Relaxed structures: Fm-3m Cu(111) on P-1 HfZrO4(110) [baddeleyite (110)]

15 cells of Cu(111) on 2 of HfZrO4(110), with [01-1] along [1-10]; the film is strained by −3.7% and −3.9% in the plane and +2.3% along its normal. The learned potential PET-MAD placed the film on the substrate, for up to three pairs of terminations. DFT then relaxed up to 6 Å on each side of the interface, with the rest of the substrate held and the rest of the film rigid, and the same atoms of each slab alone.

The interface (Cu90Hf20O80Zr20), relaxed in r2SCAN+rVV10:
210
Lattice="0.8207 7.2366 0 -10.5893 0 0 0 0 43.2" pbc="T T F"
O -8.024 4.171 7.003
O -2.73 4.171 7.003
O -5.51 4.26 7.052
O -0.215 4.26 7.052
O -8.31 7.136 7.129
O -3.016 7.136 7.129
O -6.548 0.484 7.332
O -1.253 0.484 7.332
Zr -6.688 2.577 7.365
Zr -1.393 2.577 7.365
Hf -6.779 5.886 7.513
Hf -1.485 5.886 7.513
O -10.307 2.271 8.485
O -5.013 2.271 8.485
Hf -9.338 4.072 8.629
Hf -4.044 4.072 8.629
Zr -10.162 0.232 8.765
Zr -4.867 0.232 8.765
O -7.685 2.699 9.019
O -2.39 2.699 9.019
O -5.312 5.776 9.086
O -0.017 5.776 9.086
O -7.937 5.686 9.2
O -2.643 5.686 9.2
O -8.977 0.665 10.556
O -3.683 0.665 10.556
O -6.337 0.753 10.626
O -1.042 0.753 10.626
O -9.338 3.63 10.706
O -4.043 3.63 10.706
Zr -6.701 6.223 10.868
Zr -1.407 6.223 10.868
Hf -7.629 2.382 11.055
Hf -2.334 2.382 11.055
O -6.7 4.187 11.301
O -1.405 4.187 11.301
O -4.956 5.944 12.024
O 0.339 5.944 12.024
Hf -10.19 0.52 12.335
Hf -4.896 0.52 12.335
Zr -4.963 3.945 12.522
Zr 0.331 3.945 12.522
O -7.617 6.556 12.642
O -2.322 6.556 12.642
O -6.193 2.16 12.738
O -0.898 2.16 12.738
O -8.839 2.221 12.787
O -3.544 2.221 12.787
O -8.979 4.405 14.191
O -3.684 4.405 14.191
O -6.33 4.466 14.24
O -1.036 4.466 14.24
O -10.201 0.071 14.336
O -4.906 0.071 14.336
Zr -7.559 2.681 14.456
Zr -2.265 2.681 14.456
Hf -7.627 6.106 14.643
Hf -2.332 6.106 14.643
O -7.567 0.682 14.954
O -2.272 0.682 14.954
O -5.79 2.428 15.648
O -0.495 2.428 15.648
Hf -4.909 4.24 15.959
Hf 0.386 4.24 15.959
Zr -5.797 0.428 16.146
Zr -0.503 0.428 16.146
O -8.451 3.039 16.267
O -3.156 3.039 16.267
O -8.852 5.941 16.411
O -6.206 5.88 16.362
O -3.557 5.941 16.411
O -0.911 5.88 16.362
O -9.812 0.889 17.816
O -4.518 0.889 17.816
O -7.164 0.95 17.864
O -1.869 0.95 17.864
O -4.919 3.791 17.96
O 0.376 3.791 17.96
Zr -7.572 6.401 18.08
Zr -2.278 6.401 18.08
Hf -8.461 2.589 18.267
Hf -3.166 2.589 18.267
O -7.58 4.402 18.578
O -2.285 4.402 18.578
O -5.793 6.146 19.263
O -0.5 6.147 19.27
Hf -5.738 0.728 19.565
Hf -0.434 0.72 19.573
Zr -5.821 4.14 19.755
Zr -0.522 4.135 19.751
O -8.438 6.767 19.908
O -3.151 6.77 19.895
O -1.743 2.35 19.992
O -7.038 2.362 19.996
O -4.388 2.439 20.046
O -9.677 2.437 20.053
O -9.831 4.632 21.407
O -4.551 4.631 21.415
O -1.887 4.632 21.449
O -7.175 4.655 21.499
O -5.729 0.31 21.562
O -0.419 0.31 21.579
Zr -3.128 2.903 21.745
Zr -8.418 2.911 21.761
Hf -3.183 6.302 21.912
Hf -8.465 6.313 21.951
O -8.392 0.904 22.237
O -3.138 0.902 22.239
O -6.612 2.645 22.984
O -1.36 2.612 22.956
Hf -0.453 4.44 23.114
Hf -5.715 4.474 23.166
Zr -6.646 0.591 23.321
Zr -1.388 0.559 23.311
O -9.347 3.312 23.522
O -3.947 3.43 23.545
O -1.742 6.057 23.491
O -9.753 6.144 23.617
O -7.014 6.087 23.562
O -4.427 6.199 23.616
Cu -3.38 3.598 25.445
Cu -3.095 6.077 25.363
Cu -9.728 3.149 25.48
Cu -9.536 5.618 25.62
Cu -7.252 6.517 25.69
Cu -10.079 0.774 25.838
Cu -1.407 2.196 25.814
Cu -5.608 2.663 25.84
Cu -3.659 1.222 25.86
Cu -7.821 1.686 25.894
Cu -7.508 4.117 25.85
Cu -1.134 4.582 25.912
Cu -5.85 0.276 26.016
Cu -5.268 5.069 26.003
Cu -0.908 7.045 26.023
Cu -2.668 4.792 27.72
Cu -9.04 4.297 27.75
Cu -8.749 6.69 27.837
Cu -9.297 1.904 27.884
Cu -2.878 2.39 27.864
Cu -0.644 3.33 27.935
Cu -6.8 5.263 27.935
Cu -2.37 7.177 27.938
Cu -7.358 0.418 27.964
Cu -0.918 0.928 28.004
Cu -5.098 1.413 28.012
Cu -7.064 2.85 27.973
Cu -4.823 3.793 27.983
Cu -0.377 5.73 27.983
Cu -4.561 6.222 28.026
Cu -8.813 0.59 30.011
Cu -2.393 1.075 30.028
Cu -8.53 3.013 30.006
Cu -2.113 3.498 29.978
Cu -6.295 3.974 30.046
Cu 0.12 4.444 30.038
Cu -8.262 5.406 29.991
Cu -1.848 5.882 30.004
Cu -4.611 0.109 30.077
Cu -6.578 1.548 30.052
Cu -0.155 2.041 30.055
Cu -4.33 2.521 30.068
Cu -4.056 4.925 30.054
Cu -6.031 6.374 30.061
Cu 0.391 6.861 30.057
Cu -6.027 0.254 32.14
Cu -10.208 0.736 32.14
Cu -3.8 1.219 32.14
Cu -7.981 1.701 32.14
Cu -1.572 2.184 32.14
Cu -5.753 2.666 32.14
Cu -9.934 3.149 32.14
Cu -3.526 3.631 32.14
Cu -7.707 4.113 32.14
Cu -1.299 4.596 32.14
Cu -5.48 5.078 32.14
Cu -9.661 5.561 32.14
Cu -3.252 6.043 32.14
Cu -7.433 6.526 32.14
Cu -1.025 7.008 32.14
Cu -7.417 0.423 34.218
Cu -1.008 0.906 34.218
Cu -5.189 1.388 34.218
Cu -9.37 1.871 34.218
Cu -2.962 2.353 34.218
Cu -7.143 2.836 34.218
Cu -0.735 3.318 34.218
Cu -4.916 3.801 34.218
Cu -9.097 4.283 34.218
Cu -2.688 4.765 34.218
Cu -6.869 5.248 34.218
Cu -0.461 5.73 34.218
Cu -4.642 6.213 34.218
Cu -8.823 6.695 34.218
Cu -2.415 7.178 34.218
Cu -4.629 0.103 36.303
Cu -8.81 0.586 36.303
Cu -2.402 1.068 36.303
Cu -6.583 1.551 36.303
Cu -0.175 2.033 36.303
Cu -4.356 2.516 36.303
Cu -8.537 2.998 36.303
Cu -2.128 3.48 36.303
Cu -6.309 3.963 36.303
Cu 0.099 4.445 36.303
Cu -4.082 4.928 36.303
Cu -8.263 5.41 36.303
Cu -1.855 5.893 36.303
Cu -6.036 6.375 36.303
Cu 0.373 6.857 36.303

The strained slab of Fm-3m Cu(111) alone (Cu90), relaxed in r2SCAN+rVV10:
90
Lattice="0.8207 7.2366 0 -10.5893 0 0 0 0 24" pbc="T T F"
Cu -5.896 0.278 6.728
Cu -10.077 0.761 6.728
Cu -3.669 1.243 6.729
Cu -7.85 1.726 6.728
Cu -1.441 2.208 6.728
Cu -5.623 2.69 6.728
Cu -9.803 3.173 6.728
Cu -3.395 3.655 6.728
Cu -7.576 4.138 6.729
Cu -1.168 4.62 6.728
Cu -5.349 5.103 6.729
Cu -9.53 5.585 6.728
Cu -3.122 6.068 6.728
Cu -7.303 6.55 6.728
Cu -0.894 7.032 6.728
Cu -7.281 0.442 8.829
Cu -0.873 0.925 8.829
Cu -5.054 1.407 8.829
Cu -9.235 1.89 8.829
Cu -2.826 2.372 8.829
Cu -7.007 2.855 8.829
Cu -0.599 3.337 8.829
Cu -4.78 3.82 8.829
Cu -8.961 4.302 8.829
Cu -2.553 4.784 8.829
Cu -6.734 5.267 8.829
Cu -0.326 5.749 8.829
Cu -4.506 6.232 8.829
Cu -8.688 6.714 8.829
Cu -2.279 7.197 8.829
Cu -4.529 0.119 10.937
Cu -8.71 0.602 10.937
Cu -2.301 1.084 10.937
Cu -6.482 1.567 10.937
Cu -0.074 2.049 10.937
Cu -4.255 2.532 10.937
Cu -8.436 3.014 10.937
Cu -2.028 3.497 10.937
Cu -6.209 3.979 10.937
Cu 0.2 4.461 10.937
Cu -3.982 4.944 10.937
Cu -8.162 5.426 10.937
Cu -1.754 5.909 10.937
Cu -5.935 6.391 10.937
Cu 0.473 6.874 10.937
Cu -5.918 0.282 13.039
Cu -10.098 0.765 13.039
Cu -3.69 1.247 13.039
Cu -7.871 1.73 13.039
Cu -1.463 2.212 13.039
Cu -5.644 2.694 13.039
Cu -9.825 3.177 13.039
Cu -3.417 3.659 13.039
Cu -7.598 4.142 13.039
Cu -1.189 4.624 13.039
Cu -5.37 5.107 13.039
Cu -9.551 5.589 13.039
Cu -3.143 6.072 13.039
Cu -7.324 6.554 13.039
Cu -0.916 7.036 13.039
Cu -7.307 0.452 15.117
Cu -0.899 0.934 15.117
Cu -5.08 1.417 15.117
Cu -9.261 1.899 15.117
Cu -2.853 2.382 15.117
Cu -7.034 2.864 15.117
Cu -0.626 3.346 15.117
Cu -4.807 3.829 15.117
Cu -8.988 4.311 15.117
Cu -2.579 4.794 15.117
Cu -6.76 5.276 15.117
Cu -0.352 5.758 15.117
Cu -4.533 6.241 15.117
Cu -8.714 6.723 15.117
Cu -2.306 7.206 15.117
Cu -4.52 0.132 17.201
Cu -8.701 0.614 17.201
Cu -2.293 1.096 17.201
Cu -6.474 1.579 17.201
Cu -0.065 2.061 17.201
Cu -4.246 2.544 17.201
Cu -8.427 3.026 17.201
Cu -2.019 3.509 17.201
Cu -6.2 3.991 17.201
Cu 0.208 4.473 17.201
Cu -3.973 4.956 17.201
Cu -8.154 5.438 17.201
Cu -1.746 5.921 17.201
Cu -5.927 6.403 17.201
Cu 0.482 6.886 17.201
